Relaxed structures: I41/a HfGeO4(001) on R3m Sb2TeSe2(0001)

3 cells of HfGeO4(001) on 5 of Sb2TeSe2(0001), with [110] along [10-10]; the film is strained by +4.0% and +0.0% in the plane and −1.5% along its normal. The learned potential PET-MAD placed the film on the substrate, for up to three pairs of terminations. DFT then relaxed up to 6 Å on each side of the interface, with the rest of the substrate held and the rest of the film rigid, and the same atoms of each slab alone.

The interface (21 Ge, 21 Hf, 84 O, 30 Sb, 30 Se and 15 Te atoms), relaxed in r2SCAN+rVV10:
201
Lattice="0 7.1247 0 -10.2837 -3.5624 0 0 0 60.48" pbc="T T F"
Se -10.279 -1.188 6.849
Se -6.165 -1.188 6.849
Se -8.222 2.375 6.849
Se -4.108 2.375 6.849
Se -2.052 5.937 6.849
Sb -8.225 0 8.344
Sb -4.111 -0.001 8.344
Sb -10.281 3.562 8.344
Sb -6.168 3.562 8.344
Sb -2.054 3.562 8.344
Se -8.221 -2.373 10.175
Se -10.278 1.19 10.175
Se -6.165 1.19 10.175
Se -2.051 1.19 10.175
Se -4.108 4.752 10.175
Sb -6.17 -1.187 12.024
Sb -8.227 2.375 12.024
Sb -4.114 2.375 12.024
Sb 0 2.375 12.024
Sb -2.057 5.937 12.024
Te -8.227 0 13.793
Te -4.114 0 13.793
Te 0 0 13.793
Te -6.17 3.562 13.793
Te -2.057 3.562 13.793
Se -8.227 -2.375 16.782
Se -6.17 1.188 16.782
Se -2.057 1.187 16.782
Se -4.114 4.75 16.782
Se 0 4.75 16.782
Sb -6.17 -1.187 18.288
Sb -8.227 2.375 18.288
Sb -4.114 2.375 18.288
Sb 0 2.375 18.288
Sb -2.057 5.937 18.288
Se -8.227 0 20.095
Se -4.114 0 20.095
Se 0 0 20.095
Se -6.17 3.562 20.095
Se -2.057 3.562 20.095
Sb -8.227 -2.375 21.943
Sb -6.17 1.188 21.943
Sb -2.057 1.187 21.943
Sb -4.114 4.75 21.943
Sb 0 4.75 21.943
Te -6.17 -1.187 23.712
Te -8.227 2.375 23.712
Te -4.114 2.375 23.712
Te 0 2.375 23.712
Te -2.057 5.937 23.712
Se -8.227 0 26.701
Se -4.114 0 26.701
Se 0 0 26.701
Se -6.17 3.562 26.701
Se -2.057 3.562 26.701
Sb -8.227 -2.375 28.207
Sb -6.17 1.188 28.207
Sb -2.057 1.187 28.207
Sb -4.114 4.75 28.207
Sb 0 4.75 28.207
Se -6.164 -1.215 30.044
Se -0.002 2.372 30.028
Se -2.068 5.935 30.039
Se -8.23 2.401 30.056
Se -4.103 2.384 30.059
Sb -10.27 3.551 31.847
Sb -6.176 3.553 31.848
Sb -8.23 -0.008 31.905
Sb -4.106 -0.013 31.919
Sb -2.068 3.549 31.872
Te -8.239 -2.376 33.617
Te -10.255 1.201 33.648
Te -4.097 4.739 33.65
Te -6.185 1.163 33.669
Te -2.069 1.196 33.658
O -8.111 -0.727 36.438
O -4.476 -0.448 36.437
O -4.684 2.81 36.435
O -7.905 3.086 36.436
O -1.048 3.097 36.435
O -1.257 6.373 36.435
Ge -9.722 -0.601 37.165
Ge -2.867 -0.602 37.162
Ge -6.294 2.956 37.163
Hf -6.292 -0.591 37.382
Hf -9.723 2.952 37.383
Hf -2.866 2.956 37.379
O -9.965 -2.178 38.046
O -6.05 4.536 38.041
O -3.116 4.948 38.047
O -9.478 0.968 38.059
O -2.616 0.969 38.053
O -6.54 1.391 38.063
O -7.664 -0.788 39.082
O -4.922 -0.414 39.082
O -4.238 2.772 39.081
O -8.352 3.147 39.082
O -1.495 3.146 39.08
O -0.81 6.334 39.082
Ge -8.008 -2.383 39.817
Ge -4.58 1.18 39.822
Ge -1.152 4.739 39.82
Hf -8.008 1.179 39.879
Hf -1.153 1.178 39.876
Hf -4.58 4.742 39.874
O -9.512 -2.017 40.699
O -9.932 0.812 40.703
O -3.076 0.812 40.701
O -6.083 1.544 40.705
O -6.503 4.374 40.697
O -2.657 5.107 40.7
O -4.799 -0.974 41.62
O -7.79 -0.231 41.621
O -0.933 -0.231 41.62
O -8.227 2.589 41.621
O -1.371 2.589 41.62
O -4.361 3.332 41.62
Hf -9.722 -0.603 42.44
Hf -2.866 -0.603 42.44
Hf -6.294 2.96 42.44
Ge -6.294 -0.603 42.508
Ge -9.722 2.96 42.508
Ge -2.866 2.96 42.508
O -9.391 -2.595 43.313
O -6.63 -2.173 43.31
O -5.963 0.968 43.313
O -10.057 1.389 43.31
O -3.202 1.389 43.31
O -2.535 4.53 43.313
O -4.251 -0.813 44.17
O -8.342 -0.392 44.17
O -1.486 -0.392 44.17
O -7.679 2.749 44.17
O -0.823 2.749 44.17
O -4.914 3.17 44.17
Hf -8.008 -2.382 45.042
Ge -8.007 1.178 44.975
Hf -4.58 1.18 45.042
Ge -1.152 1.178 44.975
Ge -4.58 4.741 44.975
Hf -1.152 4.742 45.042
O -9.951 -2.744 45.883
O -6.065 -2.025 45.882
O -6.523 0.819 45.883
O -9.493 1.537 45.882
O -2.637 1.537 45.882
O -3.095 4.381 45.883
O -8.237 -0.962 46.748
O -4.352 -0.242 46.748
O -4.809 2.6 46.748
O -7.78 3.32 46.748
O -0.924 3.32 46.748
O -1.381 6.163 46.748
Hf -6.294 -0.603 47.588
Hf -9.722 2.96 47.588
Hf -2.866 2.96 47.588
Ge -9.722 -0.603 47.655
Ge -2.866 -0.603 47.655
Ge -6.294 2.96 47.655
O -10.057 -2.173 48.458
O -9.391 0.968 48.461
O -2.535 0.968 48.461
O -6.63 1.389 48.458
O -5.963 4.53 48.461
O -3.202 4.951 48.458
O -7.676 -0.806 49.348
O -4.916 -0.4 49.348
O -4.248 2.756 49.348
O -8.344 3.162 49.348
O -1.488 3.163 49.348
O -0.82 6.319 49.348
Ge -8.009 -2.385 50.139
Ge -4.581 1.177 50.139
Ge -1.153 4.74 50.139
Hf -8.01 1.178 50.203
Hf -1.154 1.178 50.203
Hf -4.582 4.74 50.203
O -9.522 -2.013 50.989
O -9.925 0.805 50.99
O -3.069 0.805 50.99
O -6.095 1.549 50.989
O -6.497 4.367 50.99
O -2.667 5.112 50.989
O -4.791 -0.901 51.999
O -7.801 -0.309 51.998
O -0.945 -0.309 51.998
O -8.219 2.661 51.999
O -1.363 2.661 51.999
O -4.373 3.253 51.998
Hf -9.724 -0.605 52.68
Hf -2.868 -0.605 52.68
Hf -6.296 2.957 52.68
Ge -6.296 -0.606 52.953
Ge -9.724 2.956 52.953
Ge -2.868 2.956 52.953
O -9.581 -2.502 53.611
O -6.153 1.06 53.611
O -9.867 1.292 53.614
O -3.011 1.292 53.614
O -2.725 4.623 53.611
O -6.439 4.854 53.614

The strained slab of I41/a HfGeO4(001) alone (21 Ge, 21 Hf and 84 O atoms), relaxed in r2SCAN+rVV10:
126
Lattice="0 7.1247 0 -10.2837 -3.5624 0 0 0 30.24" pbc="T T F"
O -8.11 -0.735 6.527
O -4.482 -0.468 6.527
O -4.682 2.827 6.528
O -7.91 3.094 6.527
O -1.054 3.094 6.527
O -1.254 6.39 6.528
Ge -9.724 -0.601 7.253
Ge -2.868 -0.602 7.253
Ge -6.296 2.961 7.253
Hf -6.296 -0.601 7.484
Hf -9.724 2.961 7.484
Hf -2.868 2.961 7.484
O -9.967 -2.172 8.147
O -9.482 0.97 8.146
O -2.626 0.969 8.146
O -6.539 1.39 8.146
O -6.054 4.532 8.146
O -3.11 4.952 8.147
O -7.665 -0.787 9.18
O -4.924 -0.415 9.18
O -4.237 2.775 9.18
O -8.352 3.148 9.18
O -1.496 3.147 9.18
O -0.809 6.337 9.18
Ge -8.007 -2.383 9.918
Ge -4.579 1.18 9.918
Ge -1.151 4.742 9.918
Hf -8.007 1.181 9.975
Hf -1.151 1.181 9.975
Hf -4.579 4.743 9.975
O -9.511 -2.016 10.798
O -9.93 0.813 10.797
O -3.074 0.813 10.797
O -6.083 1.546 10.798
O -6.502 4.376 10.798
O -2.655 5.109 10.798
O -4.797 -0.974 11.718
O -7.788 -0.228 11.718
O -0.932 -0.228 11.718
O -8.225 2.589 11.718
O -1.369 2.589 11.718
O -4.36 3.334 11.718
Hf -9.719 -0.601 12.538
Hf -2.864 -0.601 12.538
Hf -6.292 2.961 12.538
Ge -6.292 -0.601 12.605
Ge -9.72 2.961 12.605
Ge -2.864 2.961 12.605
O -9.389 -2.593 13.411
O -6.628 -2.172 13.408
O -5.961 0.969 13.411
O -10.055 1.39 13.408
O -3.2 1.39 13.408
O -2.533 4.532 13.411
O -4.249 -0.811 14.267
O -8.34 -0.391 14.268
O -1.484 -0.391 14.268
O -7.676 2.751 14.267
O -0.821 2.751 14.267
O -4.912 3.172 14.268
Hf -8.006 -2.381 15.14
Ge -8.005 1.18 15.073
Hf -4.578 1.181 15.14
Ge -1.149 1.18 15.073
Ge -4.577 4.742 15.073
Hf -1.15 4.744 15.14
O -9.949 -2.742 15.981
O -6.063 -2.023 15.98
O -6.521 0.82 15.981
O -9.491 1.539 15.98
O -2.635 1.539 15.98
O -3.093 4.383 15.981
O -8.235 -0.961 16.846
O -4.35 -0.241 16.846
O -4.807 2.602 16.846
O -7.777 3.321 16.846
O -0.922 3.321 16.846
O -1.379 6.164 16.846
Hf -6.292 -0.601 17.686
Hf -9.719 2.961 17.686
Hf -2.864 2.961 17.686
Ge -9.72 -0.601 17.753
Ge -2.864 -0.601 17.753
Ge -6.292 2.961 17.753
O -10.055 -2.172 18.556
O -9.389 0.969 18.559
O -2.533 0.969 18.559
O -6.628 1.39 18.556
O -5.961 4.532 18.559
O -3.2 4.953 18.556
O -7.674 -0.804 19.446
O -4.913 -0.398 19.445
O -4.246 2.758 19.446
O -8.341 3.164 19.445
O -1.486 3.164 19.445
O -0.818 6.32 19.446
Ge -8.007 -2.383 20.237
Ge -4.579 1.179 20.237
Ge -1.151 4.742 20.237
Hf -8.008 1.179 20.301
Hf -1.152 1.179 20.301
Hf -4.58 4.742 20.301
O -9.52 -2.011 21.087
O -9.923 0.806 21.088
O -3.067 0.806 21.088
O -6.092 1.551 21.087
O -6.495 4.369 21.088
O -2.664 5.113 21.087
O -4.789 -0.9 22.097
O -7.799 -0.307 22.096
O -0.943 -0.307 22.096
O -8.216 2.663 22.097
O -1.361 2.663 22.097
O -4.371 3.255 22.096
Hf -9.722 -0.603 22.778
Hf -2.866 -0.603 22.778
Hf -6.294 2.959 22.778
Ge -6.294 -0.604 23.051
Ge -9.722 2.958 23.051
Ge -2.866 2.958 23.051
O -9.579 -2.5 23.709
O -6.151 1.062 23.709
O -9.865 1.293 23.712
O -3.009 1.293 23.712
O -2.723 4.625 23.709
O -6.437 4.856 23.712
